Relaxed structures from a DFT study of the etch step (*N)2SnF2 + HCl(g) → (*N)SnClF2 + *NH (HCl breaking the Sn-N back bond; once the site has reacted with 1 HF; Sn in place of the reacting Si atom; the site also has a dative bond to *NH2) on β-Si3N4(0001) with 6.0 NH2 and 6.0 NH per nm²

They can include metastable forms, forms that only their symmetry keeps from distorting, and reference structures, such as a clean host or a free molecule. Many lattices were held, and may come from another functional. Learned potentials proposed many of the starting structures, and made any amorphous part.

A slab (1 Cl, 2 F, 45 H, 68 N, 44 Si and 1 Sn atoms), relaxed in r2SCAN+rVV10 with the first 60 atoms held:
161
Lattice="13.1581 0 0 -6.5791 11.3953 0 0 0 25" pbc="T T F"
H 10.907 0.976 6
H 6.859 1.361 6
H 1.971 1.461 6
H 4.328 4.775 6
H 0.28 5.159 6
H 8.55 5.26 6
H -2.251 8.573 6
H 6.859 8.958 6
H 1.971 9.058 6
H 4.546 1.866 6.36
H -0.657 2.727 6.36
H 9.269 3.005 6.359
H -2.033 5.664 6.36
H 5.922 6.525 6.36
H 2.689 6.803 6.359
H 4.546 9.463 6.36
H -0.657 10.323 6.36
H -3.89 10.602 6.359
N 8.772 0 7.197
Si 10.487 0.212 7.197
Si 7.731 1.379 7.197
Si 1.52 2.207 7.197
N -0.203 2.392 7.197
N 4.609 2.426 7.197
N 8.752 2.779 7.197
N 2.193 3.798 7.197
Si 3.908 4.011 7.197
Si 1.152 5.177 7.197
Si 8.099 6.006 7.197
N -1.97 6.225 7.197
N 6.376 6.191 7.197
N 2.173 6.577 7.197
N -4.386 7.597 7.197
Si -2.672 7.809 7.197
Si 7.731 8.975 7.197
Si 1.52 9.804 7.197
N -0.203 9.989 7.197
N 4.609 10.023 7.197
N -4.406 10.375 7.197
N 4.386 0 8.649
N 10.985 1.02 8.649
N 1.97 1.372 8.649
N 6.783 1.406 8.649
Si 5.059 1.591 8.649
Si -1.152 2.42 8.649
Si 9.251 3.586 8.649
N -2.193 3.799 8.649
N 4.406 4.818 8.649
N 0.203 5.205 8.649
N 8.549 5.171 8.649
Si -1.52 5.389 8.649
Si 5.427 6.218 8.649
Si 2.672 7.384 8.649
N 4.386 7.597 8.649
N -2.173 8.617 8.649
N 1.97 8.969 8.649
N 6.782 9.003 8.649
Si 5.059 9.188 8.649
Si -1.152 10.017 8.649
Si -3.908 11.183 8.649
N 8.779 0 10.126
Si 10.495 0.197 10.104
Si 7.738 1.385 10.098
Si 1.51 2.196 10.124
N -0.226 2.41 10.112
N 4.621 2.419 10.091
N 8.749 2.796 10.094
Si 3.913 4.003 10.11
Si 1.158 5.18 10.111
Si 8.077 6.01 10.097
N -1.942 6.229 10.088
N 6.355 6.192 10.093
N 2.173 6.589 10.096
N 8.773 7.588 10.124
Si -2.667 7.805 10.101
Si 7.741 8.973 10.097
Si 1.509 9.804 10.1
N -0.212 9.985 10.09
N 4.624 10.014 10.094
N -4.362 10.34 10.072
N 2.192 3.789 10.152
N 1.942 1.282 11.505
N 6.803 1.41 11.549
Si 5.084 1.593 11.546
Si -1.243 2.449 11.507
Si 9.207 3.63 11.545
Si -1.503 5.411 11.548
Si -3.876 11.153 11.518
N 10.988 1.002 11.576
N 10.92 3.841 11.594
N 4.392 4.818 11.562
N 0.221 5.18 11.582
N 8.509 5.197 11.559
Si 5.412 6.211 11.557
Si 2.673 7.405 11.551
N 4.39 7.605 11.635
N -2.175 8.61 11.552
N 1.956 8.975 11.553
N 6.808 9.035 11.556
Si 5.089 9.185 11.55
Si -1.151 9.999 11.553
N -2.169 11.392 11.638
N 4.601 2.488 12.907
N 8.736 2.736 12.924
N -2.029 6.268 12.923
N 6.42 6.251 12.933
N 2.187 6.536 12.941
N -0.151 9.997 12.935
N 4.579 10.047 12.93
Si 10.452 0.19 13.032
Si 7.715 1.365 13.018
Si 8.111 6.052 13.016
Si -2.679 7.848 13.033
Si 7.722 9.003 13.036
Si 1.538 9.796 13.021
N -4.42 10.392 12.957
N -0.405 2.533 13.053
Si 3.92 4.047 13.054
Si 1.174 5.171 13.053
N 8.755 0 13.159
N -4.385 7.637 13.169
N 2.225 3.841 13.342
Sn 1.607 1.883 13.424
H -0.453 3.484 13.459
H -2.437 5.636 13.613
H 2.945 6.509 13.625
H 6.067 6.914 13.625
H 4.235 9.41 13.647
H -0.524 10.636 13.636
H 4.407 1.873 13.694
H -1.022 2.012 13.712
H 9.379 2.886 13.693
H -3.694 10.385 13.673
N 6.755 1.313 14.444
N 4.42 4.934 14.444
N 0.098 5.112 14.404
N 8.666 5.208 14.425
N -2.22 8.694 14.438
N 6.732 8.925 14.446
N 2.112 8.989 14.429
N 10.961 0.963 14.494
H -0.583 5.852 14.511
H 8.213 4.331 14.643
H 5.398 5.142 14.582
H 1.795 8.05 14.617
H -1.265 8.937 14.638
H 6.165 9.748 14.609
F 3.073 1.226 14.676
H 6.137 2.071 14.688
H 11.825 0.681 14.949
F 0.605 0.928 14.855
H 10.256 1.221 15.168
H -2.83 8.767 15.239
H 7.16 0.877 15.259
H 3.963 4.654 15.301
H 0.533 4.864 15.283
H 8.716 5.793 15.251
H 7.292 8.761 15.277
H 2.159 9.548 15.271
H 2.674 0.112 15.86
Cl -3.968 10.593 16.808

A slab (1 Cl, 2 F, 45 H, 68 N, 44 Si and 1 Sn atoms), relaxed in r2SCAN+rVV10 with the first 60 atoms held:
161
Lattice="13.1581 0 0 -6.5791 11.3953 0 0 0 25" pbc="T T F"
H 10.907 0.976 6
H 6.859 1.361 6
H 1.971 1.461 6
H 4.328 4.775 6
H 0.28 5.159 6
H 8.55 5.26 6
H -2.251 8.573 6
H 6.859 8.958 6
H 1.971 9.058 6
H 4.546 1.866 6.36
H -0.657 2.727 6.36
H 9.269 3.005 6.359
H -2.033 5.664 6.36
H 5.922 6.525 6.36
H 2.689 6.803 6.359
H 4.546 9.463 6.36
H -0.657 10.323 6.36
H -3.89 10.602 6.359
N 8.772 0 7.197
Si 10.487 0.212 7.197
Si 7.731 1.379 7.197
Si 1.52 2.207 7.197
N -0.203 2.392 7.197
N 4.609 2.426 7.197
N 8.752 2.779 7.197
N 2.193 3.798 7.197
Si 3.908 4.011 7.197
Si 1.152 5.177 7.197
Si 8.099 6.006 7.197
N -1.97 6.225 7.197
N 6.376 6.191 7.197
N 2.173 6.577 7.197
N -4.386 7.597 7.197
Si -2.672 7.809 7.197
Si 7.731 8.975 7.197
Si 1.52 9.804 7.197
N -0.203 9.989 7.197
N 4.609 10.023 7.197
N -4.406 10.375 7.197
N 4.386 0 8.649
N 10.985 1.02 8.649
N 1.97 1.372 8.649
N 6.783 1.406 8.649
Si 5.059 1.591 8.649
Si -1.152 2.42 8.649
Si 9.251 3.586 8.649
N -2.193 3.799 8.649
N 4.406 4.818 8.649
N 0.203 5.205 8.649
N 8.549 5.171 8.649
Si -1.52 5.389 8.649
Si 5.427 6.218 8.649
Si 2.672 7.384 8.649
N 4.386 7.597 8.649
N -2.173 8.617 8.649
N 1.97 8.969 8.649
N 6.782 9.003 8.649
Si 5.059 9.188 8.649
Si -1.152 10.017 8.649
Si -3.908 11.183 8.649
Si 10.499 0.199 10.106
Si 7.744 1.381 10.093
Si 1.504 2.215 10.116
N -0.228 2.394 10.132
N 4.596 2.411 10.088
N 8.763 2.785 10.09
N 2.195 3.784 10.135
Si 3.912 4.008 10.103
Si 1.158 5.182 10.107
Si 8.08 6.007 10.097
N -1.949 6.227 10.086
N 6.36 6.195 10.088
N 2.177 6.586 10.092
N 8.773 7.586 10.113
Si -2.671 7.805 10.101
Si 7.739 8.966 10.094
Si 1.505 9.805 10.1
N -0.219 9.994 10.094
N 4.628 10.018 10.096
N -4.371 10.349 10.087
N 2.204 11.394 10.12
N 6.799 1.403 11.532
Si 5.092 1.613 11.547
Si 9.219 3.616 11.544
N 4.389 4.832 11.534
N 8.52 5.179 11.544
Si -1.499 5.413 11.547
N 1.945 8.971 11.547
N 6.796 9.002 11.541
N 4.393 0.025 11.64
N 11.003 0.999 11.584
N 1.788 1.237 11.582
Si -1.224 2.446 11.558
N 10.936 3.833 11.618
N 0.218 5.184 11.56
Si 5.415 6.213 11.55
Si 2.671 7.406 11.55
N 4.388 7.607 11.638
N -2.197 8.621 11.55
Si 5.083 9.185 11.556
Si -1.17 10.007 11.553
Si -3.868 11.12 11.562
H 0.868 0.788 11.686
N 4.646 2.523 12.899
N 8.724 2.724 12.912
N 6.416 6.189 12.928
N -2.004 6.279 12.915
N 2.169 6.557 12.936
N -0.182 9.989 12.939
N 4.579 10.058 12.94
N -4.444 10.304 12.938
Si 10.416 0.19 13.028
Si 7.699 1.36 13.01
Si 3.916 4.058 13.018
Si 1.17 5.18 13.029
Si 8.109 6.003 13.013
Si -2.694 7.837 13.037
Si 7.704 8.928 13.023
Si 1.511 9.783 13.015
N 8.766 7.585 13.133
N 2.144 11.38 13.119
N -0.425 2.512 13.168
N 2.226 3.845 13.186
H -0.507 3.492 13.522
H 4.359 1.888 13.645
H -2.342 5.652 13.643
H 2.925 6.51 13.623
H 6.065 6.837 13.635
H 4.221 9.414 13.646
H -0.541 10.629 13.646
H 9.296 2.946 13.717
H -1.133 2.029 13.783
H -4.05 10.679 13.797
Sn 1.541 2.128 14.045
N 6.754 1.302 14.439
N 4.344 4.942 14.436
N 0.12 5.098 14.388
N 8.664 5.181 14.431
N 6.692 8.771 14.407
N 2.095 8.997 14.427
N 10.833 1.013 14.491
F 3.166 1.069 14.503
N -2.204 8.503 14.535
H -0.516 5.86 14.573
H 1.799 8.053 14.63
H -1.236 8.783 14.612
H 6.139 9.585 14.637
H 6.098 2.029 14.683
H 8.155 4.361 14.733
H 5.314 5.105 14.664
H 11.603 0.649 15.048
H -2.795 9.175 15.002
H 10.06 1.275 15.087
H 7.141 0.842 15.249
H 0.538 4.704 15.229
H 8.838 5.797 15.216
H 7.222 8.502 15.229
H 3.8 4.682 15.251
H 2.15 9.563 15.263
Cl 0.553 0.355 15.408
F 1.479 3.115 15.768

A slab (1 Cl, 2 F, 45 H, 68 N, 44 Si and 1 Sn atoms), relaxed in r2SCAN+rVV10 with the first 60 atoms held:
161
Lattice="13.1581 0 0 -6.5791 11.3953 0 0 0 25" pbc="T T F"
H 10.907 0.976 6
H 6.859 1.361 6
H 1.971 1.461 6
H 4.328 4.775 6
H 0.28 5.159 6
H 8.55 5.26 6
H -2.251 8.573 6
H 6.859 8.958 6
H 1.971 9.058 6
H 4.546 1.866 6.36
H -0.657 2.727 6.36
H 9.269 3.005 6.359
H -2.033 5.664 6.36
H 5.922 6.525 6.36
H 2.689 6.803 6.359
H 4.546 9.463 6.36
H -0.657 10.323 6.36
H -3.89 10.602 6.359
N 8.772 0 7.197
Si 10.487 0.212 7.197
Si 7.731 1.379 7.197
Si 1.52 2.207 7.197
N -0.203 2.392 7.197
N 4.609 2.426 7.197
N 8.752 2.779 7.197
N 2.193 3.798 7.197
Si 3.908 4.011 7.197
Si 1.152 5.177 7.197
Si 8.099 6.006 7.197
N -1.97 6.225 7.197
N 6.376 6.191 7.197
N 2.173 6.577 7.197
N -4.386 7.597 7.197
Si -2.672 7.809 7.197
Si 7.731 8.975 7.197
Si 1.52 9.804 7.197
N -0.203 9.989 7.197
N 4.609 10.023 7.197
N -4.406 10.375 7.197
N 4.386 0 8.649
N 10.985 1.02 8.649
N 1.97 1.372 8.649
N 6.783 1.406 8.649
Si 5.059 1.591 8.649
Si -1.152 2.42 8.649
Si 9.251 3.586 8.649
N -2.193 3.799 8.649
N 4.406 4.818 8.649
N 0.203 5.205 8.649
N 8.549 5.171 8.649
Si -1.52 5.389 8.649
Si 5.427 6.218 8.649
Si 2.672 7.384 8.649
N 4.386 7.597 8.649
N -2.173 8.617 8.649
N 1.97 8.969 8.649
N 6.782 9.003 8.649
Si 5.059 9.188 8.649
Si -1.152 10.017 8.649
Si -3.908 11.183 8.649
Si 10.499 0.199 10.105
Si 7.744 1.38 10.093
Si 1.505 2.214 10.117
N -0.227 2.394 10.131
N 4.596 2.411 10.087
N 8.762 2.784 10.09
N 2.195 3.784 10.137
Si 3.913 4.008 10.103
Si 1.159 5.182 10.107
Si 8.08 6.007 10.096
N -1.95 6.227 10.086
N 6.36 6.195 10.088
N 2.178 6.585 10.092
N 8.772 7.586 10.112
Si -2.671 7.805 10.101
Si 7.738 8.966 10.094
Si 1.505 9.806 10.1
N -0.219 9.994 10.094
N 4.628 10.018 10.096
N -4.373 10.35 10.088
N 2.204 11.394 10.119
N 6.799 1.401 11.532
Si 5.092 1.613 11.546
Si 9.22 3.616 11.543
N 4.389 4.832 11.535
N 8.521 5.179 11.544
Si -1.498 5.413 11.545
Si 2.671 7.406 11.55
N -2.197 8.621 11.55
N 1.945 8.972 11.546
N 6.795 9.001 11.541
N 4.392 0.025 11.639
N 11.002 0.999 11.583
N 1.789 1.237 11.583
Si -1.224 2.446 11.556
N 10.937 3.834 11.616
N 0.218 5.185 11.559
Si 5.415 6.213 11.55
N 4.388 7.607 11.639
Si 5.082 9.186 11.557
Si -1.17 10.007 11.553
Si -3.868 11.12 11.562
H 0.868 0.791 11.689
N 4.644 2.522 12.898
N 8.724 2.724 12.91
N 6.417 6.188 12.928
N -2.004 6.28 12.913
N 2.17 6.559 12.936
N -0.182 9.988 12.939
N 4.579 10.061 12.942
N -4.445 10.304 12.939
Si 10.415 0.193 13.028
Si 7.699 1.361 13.009
Si 3.915 4.058 13.019
Si 1.17 5.183 13.03
Si 8.109 6.003 13.012
Si -2.693 7.836 13.036
Si 7.704 8.927 13.023
Si 1.51 9.784 13.014
N 8.767 7.585 13.131
N 2.143 11.381 13.115
N -0.425 2.513 13.166
N 2.225 3.847 13.19
H -0.512 3.492 13.517
H 4.353 1.887 13.643
H -2.328 5.652 13.645
H 2.924 6.514 13.624
H 6.066 6.839 13.633
H 4.22 9.417 13.647
H -0.538 10.631 13.645
H 9.26 2.985 13.729
H -1.131 2.025 13.782
H -4.047 10.675 13.796
Sn 1.539 2.13 14.046
N 6.754 1.302 14.439
N 4.347 4.939 14.438
N 0.118 5.106 14.388
N 8.659 5.179 14.433
N 6.692 8.765 14.406
N 2.092 8.999 14.429
N 10.834 1.017 14.489
F 3.164 1.074 14.504
N -2.205 8.502 14.534
H -0.511 5.873 14.571
H 1.794 8.056 14.634
H -1.24 8.792 14.615
H 6.14 9.579 14.642
H 6.093 2.025 14.679
H 5.316 5.105 14.663
H 8.122 4.384 14.752
H -2.805 9.157 15.015
H 11.591 0.647 15.06
H 10.067 1.324 15.069
H 0.532 4.709 15.229
H 8.857 5.799 15.209
H 7.22 8.487 15.226
H 7.149 0.852 15.252
H 3.803 4.68 15.254
H 2.144 9.567 15.264
Cl 0.551 0.352 15.402
F 1.467 3.115 15.769

A slab (1 Cl, 2 F, 45 H, 68 N, 44 Si and 1 Sn atoms), relaxed in r2SCAN+rVV10 with the first 60 atoms held:
161
Lattice="13.1581 0 0 -6.5791 11.3953 0 0 0 25" pbc="T T F"
H 10.907 0.976 6
H 6.859 1.361 6
H 1.971 1.461 6
H 4.328 4.775 6
H 0.28 5.159 6
H 8.55 5.26 6
H -2.251 8.573 6
H 6.859 8.958 6
H 1.971 9.058 6
H 4.546 1.866 6.36
H -0.657 2.727 6.36
H 9.269 3.005 6.359
H -2.033 5.664 6.36
H 5.922 6.525 6.36
H 2.689 6.803 6.359
H 4.546 9.463 6.36
H -0.657 10.323 6.36
H -3.89 10.602 6.359
N 8.772 0 7.197
Si 10.487 0.212 7.197
Si 7.731 1.379 7.197
Si 1.52 2.207 7.197
N -0.203 2.392 7.197
N 4.609 2.426 7.197
N 8.752 2.779 7.197
N 2.193 3.798 7.197
Si 3.908 4.011 7.197
Si 1.152 5.177 7.197
Si 8.099 6.006 7.197
N -1.97 6.225 7.197
N 6.376 6.191 7.197
N 2.173 6.577 7.197
N -4.386 7.597 7.197
Si -2.672 7.809 7.197
Si 7.731 8.975 7.197
Si 1.52 9.804 7.197
N -0.203 9.989 7.197
N 4.609 10.023 7.197
N -4.406 10.375 7.197
N 4.386 0 8.649
N 10.985 1.02 8.649
N 1.97 1.372 8.649
N 6.783 1.406 8.649
Si 5.059 1.591 8.649
Si -1.152 2.42 8.649
Si 9.251 3.586 8.649
N -2.193 3.799 8.649
N 4.406 4.818 8.649
N 0.203 5.205 8.649
N 8.549 5.171 8.649
Si -1.52 5.389 8.649
Si 5.427 6.218 8.649
Si 2.672 7.384 8.649
N 4.386 7.597 8.649
N -2.173 8.617 8.649
N 1.97 8.969 8.649
N 6.782 9.003 8.649
Si 5.059 9.188 8.649
Si -1.152 10.017 8.649
Si -3.908 11.183 8.649
N 8.755 0.004 10.13
Si 10.476 0.201 10.096
Si 7.724 1.397 10.111
Si 1.521 2.226 10.093
N -0.216 2.393 10.101
N 4.603 2.417 10.104
N 8.754 2.796 10.102
N 2.205 3.813 10.132
Si 3.916 4.013 10.097
Si 1.158 5.185 10.114
Si 8.096 6.006 10.097
N -1.925 6.215 10.109
N 6.376 6.214 10.073
N 2.167 6.597 10.1
N -4.374 7.586 10.119
Si -2.655 7.795 10.109
Si 7.741 8.966 10.093
Si 1.503 9.801 10.104
N -0.219 9.992 10.097
N 4.607 10.016 10.089
N -4.378 10.347 10.074
N 2.018 1.35 11.483
Si -1.192 2.401 11.547
N 4.445 4.855 11.514
Si 5.443 6.269 11.526
N 6.793 9.013 11.54
Si -1.171 10.004 11.549
Si -3.914 11.164 11.525
N 10.961 1.001 11.551
N 6.764 1.439 11.574
Si 5.036 1.577 11.557
Si 9.244 3.609 11.566
N 0.246 5.131 11.595
N 8.543 5.182 11.551
Si -1.474 5.379 11.575
Si 2.658 7.396 11.566
N 4.377 7.623 11.645
N -2.176 8.608 11.562
N 1.943 8.971 11.563
Si 5.077 9.206 11.554
N -2.204 11.389 11.621
N -2.192 3.803 11.654
H 1.288 1.576 12.175
N -0.199 2.247 12.934
N -1.984 6.261 12.946
N 6.463 6.289 12.884
N 2.179 6.479 12.937
N -0.166 10.035 12.925
N 4.595 10.084 12.942
N -4.489 10.395 12.932
Si 10.451 0.232 13.025
Si 7.724 1.364 13.02
N 4.559 2.485 13.008
N 8.743 2.734 12.954
Si 4.012 4.188 13.02
Si 8.147 6.053 12.999
Si -2.66 7.829 13.047
Si 7.714 8.984 13.016
Si 1.52 9.801 13.026
Si 1.19 5.07 13.077
N -4.368 7.643 13.135
N 2.172 11.387 13.141
H -0.195 1.337 13.376
N 2.363 3.839 13.366
H 9.52 2.662 13.617
H -0.275 2.972 13.646
H -2.412 5.636 13.631
H 6.107 6.941 13.584
H 5.372 2.331 13.662
H 2.909 6.513 13.651
H 4.266 9.448 13.667
H -3.908 10.607 13.74
H -0.686 10.277 13.76
Sn 2.806 2.058 14.338
N 6.732 1.558 14.432
N 0.14 4.95 14.43
N 4.584 5.027 14.397
N 8.699 5.239 14.409
N 6.739 8.881 14.436
N 2.051 8.975 14.436
N 10.766 1.115 14.478
H 5.569 5.234 14.468
N -2.159 8.499 14.541
H 8.434 4.281 14.578
H -0.597 5.63 14.555
H 1.758 8.022 14.594
F 3.76 0.337 14.668
H 6.174 9.688 14.664
H 6.189 0.807 14.839
H 11.684 1.338 14.835
H -1.171 8.513 14.752
H -2.626 9.288 14.968
H 10.163 0.826 15.238
H 7.086 2.16 15.162
H 4.229 4.616 15.256
H 0.572 4.689 15.306
H 8.772 5.786 15.255
H 7.259 8.582 15.253
H 2.075 9.509 15.294
Cl 0.97 1.206 15.588
F 3.658 2.817 15.926

A slab (1 Cl, 2 F, 45 H, 68 N, 44 Si and 1 Sn atoms), relaxed in r2SCAN+rVV10 with the first 60 atoms held:
161
Lattice="13.1581 0 0 -6.5791 11.3953 0 0 0 25" pbc="T T F"
H 10.907 0.976 6
H 6.859 1.361 6
H 1.971 1.461 6
H 4.328 4.775 6
H 0.28 5.159 6
H 8.55 5.26 6
H -2.251 8.573 6
H 6.859 8.958 6
H 1.971 9.058 6
H 4.546 1.866 6.36
H -0.657 2.727 6.36
H 9.269 3.005 6.359
H -2.033 5.664 6.36
H 5.922 6.525 6.36
H 2.689 6.803 6.359
H 4.546 9.463 6.36
H -0.657 10.323 6.36
H -3.89 10.602 6.359
N 8.772 0 7.197
Si 10.487 0.212 7.197
Si 7.731 1.379 7.197
Si 1.52 2.207 7.197
N -0.203 2.392 7.197
N 4.609 2.426 7.197
N 8.752 2.779 7.197
N 2.193 3.798 7.197
Si 3.908 4.011 7.197
Si 1.152 5.177 7.197
Si 8.099 6.006 7.197
N -1.97 6.225 7.197
N 6.376 6.191 7.197
N 2.173 6.577 7.197
N -4.386 7.597 7.197
Si -2.672 7.809 7.197
Si 7.731 8.975 7.197
Si 1.52 9.804 7.197
N -0.203 9.989 7.197
N 4.609 10.023 7.197
N -4.406 10.375 7.197
N 4.386 0 8.649
N 10.985 1.02 8.649
N 1.97 1.372 8.649
N 6.783 1.406 8.649
Si 5.059 1.591 8.649
Si -1.152 2.42 8.649
Si 9.251 3.586 8.649
N -2.193 3.799 8.649
N 4.406 4.818 8.649
N 0.203 5.205 8.649
N 8.549 5.171 8.649
Si -1.52 5.389 8.649
Si 5.427 6.218 8.649
Si 2.672 7.384 8.649
N 4.386 7.597 8.649
N -2.173 8.617 8.649
N 1.97 8.969 8.649
N 6.782 9.003 8.649
Si 5.059 9.188 8.649
Si -1.152 10.017 8.649
Si -3.908 11.183 8.649
N 8.782 0.001 10.125
Si 10.498 0.199 10.106
Si 7.74 1.385 10.098
Si 1.509 2.193 10.126
N -0.227 2.408 10.117
N 4.624 2.42 10.091
N 8.754 2.792 10.094
Si 3.911 4.001 10.111
Si 1.156 5.177 10.111
Si 8.08 6.008 10.099
N -1.947 6.225 10.089
N 6.355 6.199 10.099
N 2.172 6.587 10.095
N 8.772 7.59 10.114
Si -2.665 7.803 10.102
Si 7.744 8.973 10.085
Si 1.51 9.807 10.099
N -0.21 9.986 10.09
N 4.624 10.014 10.095
N -4.363 10.34 10.069
N 2.19 3.787 10.15
N 1.937 1.275 11.505
N 6.807 1.406 11.548
Si 5.091 1.592 11.546
Si -1.238 2.447 11.519
Si 9.207 3.628 11.546
Si 2.665 7.404 11.548
Si -3.862 11.159 11.509
N 11.004 0.991 11.583
N 10.922 3.836 11.596
N 4.383 4.817 11.566
N 0.219 5.184 11.581
N 8.511 5.196 11.556
Si -1.506 5.408 11.552
Si 5.404 6.209 11.556
N 4.382 7.605 11.634
N -2.167 8.602 11.552
N 1.954 8.976 11.551
N 6.8 9.042 11.551
Si 5.076 9.185 11.552
Si -1.149 9.994 11.554
N -2.16 11.393 11.626
N 4.603 2.478 12.91
N 8.736 2.732 12.921
N -2.027 6.258 12.932
N 6.418 6.252 12.927
N 2.183 6.541 12.941
N -0.165 9.977 12.947
N -4.367 10.364 12.936
Si 10.45 0.188 13.038
Si 7.716 1.364 13.021
Si 8.109 6.028 13.031
Si -2.669 7.841 13.037
Si 7.791 8.99 12.956
Si 1.524 9.794 13.018
N 4.57 10.025 12.954
N -0.41 2.541 13.079
Si 3.911 4.03 13.052
Si 1.17 5.173 13.054
N -4.384 7.616 13.107
N 2.173 11.387 13.148
N 2.217 3.844 13.328
Sn 1.596 1.874 13.425
H -0.46 3.497 13.476
H -2.449 5.634 13.622
H 2.934 6.529 13.631
H 4.062 9.398 13.587
H 4.355 1.862 13.685
H -1.041 2.018 13.73
H 9.308 2.961 13.725
H -3.643 10.343 13.659
H -0.543 10.601 13.658
H 5.914 6.481 13.775
N 6.759 1.299 14.443
N 0.104 5.119 14.411
N 8.653 5.23 14.447
N 2.13 8.989 14.423
N 10.942 0.977 14.495
N 4.437 4.892 14.465
H -0.591 5.845 14.52
N -2.305 8.712 14.457
H 5.933 8.903 14.542
N 6.904 9.2 14.527
F 0.54 0.655 14.646
H 1.788 8.057 14.612
F 3.01 1.306 14.683
H 6.105 2.03 14.676
H 8.189 4.37 14.707
H 5.414 4.843 14.722
H -1.348 8.882 14.724
H 6.916 10.213 14.732
H 11.776 0.656 14.975
H 10.225 1.264 15.144
H 8.671 5.875 15.25
H 7.17 0.886 15.267
H 3.871 4.656 15.272
H 0.54 4.876 15.291
H -2.894 8.469 15.259
H 7.444 8.671 15.322
H 2.12 9.555 15.262
Cl 8.395 7.692 16.601

A slab (1 Cl, 2 F, 45 H, 68 N, 44 Si and 1 Sn atoms), relaxed in r2SCAN+rVV10 with the first 60 atoms held:
161
Lattice="13.1581 0 0 -6.5791 11.3953 0 0 0 25" pbc="T T F"
H 10.907 0.976 6
H 6.859 1.361 6
H 1.971 1.461 6
H 4.328 4.775 6
H 0.28 5.159 6
H 8.55 5.26 6
H -2.251 8.573 6
H 6.859 8.958 6
H 1.971 9.058 6
H 4.546 1.866 6.36
H -0.657 2.727 6.36
H 9.269 3.005 6.359
H -2.033 5.664 6.36
H 5.922 6.525 6.36
H 2.689 6.803 6.359
H 4.546 9.463 6.36
H -0.657 10.323 6.36
H -3.89 10.602 6.359
N 8.772 0 7.197
Si 10.487 0.212 7.197
Si 7.731 1.379 7.197
Si 1.52 2.207 7.197
N -0.203 2.392 7.197
N 4.609 2.426 7.197
N 8.752 2.779 7.197
N 2.193 3.798 7.197
Si 3.908 4.011 7.197
Si 1.152 5.177 7.197
Si 8.099 6.006 7.197
N -1.97 6.225 7.197
N 6.376 6.191 7.197
N 2.173 6.577 7.197
N -4.386 7.597 7.197
Si -2.672 7.809 7.197
Si 7.731 8.975 7.197
Si 1.52 9.804 7.197
N -0.203 9.989 7.197
N 4.609 10.023 7.197
N -4.406 10.375 7.197
N 4.386 0 8.649
N 10.985 1.02 8.649
N 1.97 1.372 8.649
N 6.783 1.406 8.649
Si 5.059 1.591 8.649
Si -1.152 2.42 8.649
Si 9.251 3.586 8.649
N -2.193 3.799 8.649
N 4.406 4.818 8.649
N 0.203 5.205 8.649
N 8.549 5.171 8.649
Si -1.52 5.389 8.649
Si 5.427 6.218 8.649
Si 2.672 7.384 8.649
N 4.386 7.597 8.649
N -2.173 8.617 8.649
N 1.97 8.969 8.649
N 6.782 9.003 8.649
Si 5.059 9.188 8.649
Si -1.152 10.017 8.649
Si -3.908 11.183 8.649
N 8.779 0 10.127
Si 10.495 0.197 10.103
Si 7.738 1.385 10.098
Si 1.512 2.197 10.123
N -0.225 2.408 10.114
N 4.622 2.42 10.09
N 8.754 2.794 10.095
Si 3.913 4.003 10.109
Si 1.159 5.18 10.111
Si 8.078 6.009 10.097
N -1.943 6.227 10.09
N 6.357 6.193 10.091
N 2.172 6.59 10.096
N 8.773 7.587 10.122
Si -2.667 7.805 10.103
Si 7.741 8.972 10.095
Si 1.507 9.805 10.101
N -0.215 9.986 10.093
N 4.623 10.015 10.092
N -4.364 10.341 10.074
N 2.192 3.79 10.15
N 1.948 1.287 11.502
N 6.801 1.407 11.548
Si 5.082 1.596 11.547
Si -1.235 2.443 11.514
Si 9.213 3.627 11.547
N 6.804 9.032 11.55
Si 5.086 9.184 11.547
Si -3.881 11.153 11.522
N 4.405 -0.001 11.643
N 10.991 1 11.577
N 10.928 3.836 11.607
N 4.391 4.824 11.557
N 0.222 5.18 11.582
N 8.514 5.195 11.557
Si -1.501 5.411 11.551
Si 5.412 6.213 11.552
Si 2.671 7.406 11.551
N 4.388 7.606 11.633
N -2.179 8.611 11.556
N 1.953 8.976 11.554
Si -1.156 10 11.556
N 4.616 2.502 12.905
N 8.734 2.734 12.924
N 6.421 6.245 12.927
N -2.026 6.272 12.923
N 2.184 6.544 12.944
N -0.16 9.995 12.942
N 4.568 10.043 12.928
Si 10.444 0.187 13.028
Si 7.711 1.367 13.018
Si 8.111 6.049 13.013
Si -2.682 7.849 13.041
Si 7.712 8.994 13.032
Si 1.53 9.796 13.022
N -4.448 10.396 12.96
N -0.393 2.509 13.069
Si 3.928 4.056 13.05
Si 1.175 5.176 13.052
N 8.748 0 13.158
N -4.388 7.636 13.162
N 2.232 3.852 13.338
Sn 1.632 1.896 13.42
H -0.441 3.462 13.477
H -2.421 5.641 13.621
H 2.945 6.509 13.624
H 6.075 6.917 13.615
H 4.187 9.401 13.624
H -0.521 10.654 13.632
H 4.382 1.883 13.682
H -1.02 1.988 13.724
H 9.355 2.908 13.706
H -3.763 10.459 13.713
N 6.753 1.308 14.443
N 4.42 4.95 14.44
N 0.098 5.104 14.404
N 8.662 5.213 14.428
N 6.703 8.882 14.423
N 2.115 8.993 14.43
N 10.962 0.955 14.493
H -0.58 5.845 14.519
N -2.227 8.636 14.479
F 3.084 1.211 14.601
H 5.398 5.159 14.58
H 1.799 8.051 14.614
H 6.069 9.656 14.571
H 6.11 2.049 14.679
H 8.188 4.349 14.657
H -1.295 8.969 14.655
F 0.637 0.94 14.926
H 11.799 0.627 14.964
H 10.252 1.216 15.161
H 8.721 5.808 15.246
H -2.89 8.878 15.2
H 7.16 0.882 15.262
H 3.964 4.664 15.297
H 0.539 4.857 15.28
H 7.235 8.73 15.273
H 2.13 9.552 15.272
H -5.066 11.356 15.919
Cl -4.556 10.502 16.795
